Relaxed structures: Al0.25Ga0.75As/Al0.375Ga0.625As on GaAs(001)

Each layer is strained to the substrate's lattice, and an alloy is one quasirandom cell.

A superlattice of the two layers (Al16As48Ga32), relaxed in r2SCAN:
96
Lattice="7.9917 0 0 0 7.9917 0 0 0 33.9538" pbc="T T T"
Al 0.001 0.002 0.704
Ga 3.997 0 0.706
Ga 0 3.997 0.702
Ga 3.996 3.996 0.706
As 1.996 -0.001 2.121
As 1.997 3.997 2.123
As 5.994 3.997 2.121
As 5.996 7.991 2.119
Al 1.999 1.997 3.53
Ga 5.992 1.998 3.538
Al 1.999 5.995 3.531
Ga 5.992 5.994 3.537
As 0.003 1.998 4.947
As 3.993 1.999 4.949
As 0.002 5.994 4.946
As 3.994 5.993 4.948
Ga 3.999 3.997 6.364
Ga 7.989 3.997 6.364
Ga 3.999 7.99 6.364
Ga 7.989 7.99 6.364
As 1.998 0.002 7.779
As 5.994 0 7.78
As 1.999 3.994 7.777
As 5.993 3.996 7.78
Al 1.997 2 9.192
Ga 5.994 1.999 9.194
Ga 1.998 5.992 9.19
Ga 5.994 5.992 9.192
As 0.001 1.996 10.607
As 3.994 1.998 10.605
As 3.997 5.994 10.606
As 7.991 5.996 10.608
Al 0 0.001 12.022
Ga 3.998 0 12.023
Ga 3.998 3.996 12.021
Ga 7.991 3.996 12.02
As 1.996 0 13.437
As 2 3.995 13.437
As 5.993 3.996 13.438
As 5.996 7.991 13.438
Al 1.999 1.999 14.848
Al 1.999 5.993 14.846
Ga 5.992 1.999 14.855
Ga 5.992 5.992 14.855
As 0.003 1.995 16.267
As 3.993 1.999 16.267
As 0.003 5.995 16.263
As 3.993 5.993 16.264
Ga 3.999 3.999 17.683
Ga 7.99 3.999 17.679
Ga 3.999 7.989 17.683
Al 7.989 7.988 17.682
As 1.996 0.002 19.096
As 5.995 0.002 19.099
As 1.998 3.993 19.096
As 5.995 3.993 19.099
Al 2 1.998 20.514
Al 5.992 1.998 20.515
Ga 2 5.992 20.508
Ga 5.992 5.992 20.509
As 0 1.997 21.926
As 3.996 1.997 21.928
As 0 5.994 21.929
As 3.996 5.996 21.929
Al 0 0.001 23.343
Al 3.996 0.002 23.347
Al 0 3.995 23.337
Ga 3.996 3.997 23.343
As 1.996 3.997 24.754
As 5.996 3.997 24.754
As 1.997 7.991 24.755
As 5.994 7.991 24.755
Ga 1.999 1.999 26.172
Ga 5.993 1.999 26.172
Ga 1.999 5.992 26.172
Ga 5.993 5.992 26.172
As 0 1.996 27.588
As 3.996 1.998 27.587
As 0 5.994 27.585
As 3.996 5.994 27.585
Ga 0 3.999 28.997
Ga 3.996 3.999 28.998
Al 0 7.988 28.999
Ga 3.996 7.989 29.001
As 1.995 0.003 30.416
As 5.996 0.002 30.415
As 1.999 3.993 30.415
As 5.993 3.993 30.414
Al 1.999 1.998 31.833
Al 5.993 1.998 31.832
Ga 1.999 5.992 31.827
Ga 5.992 5.992 31.826
As 3.997 2 33.242
As 7.99 1.996 33.241
As 3.996 5.993 33.243
As 7.99 5.996 33.243
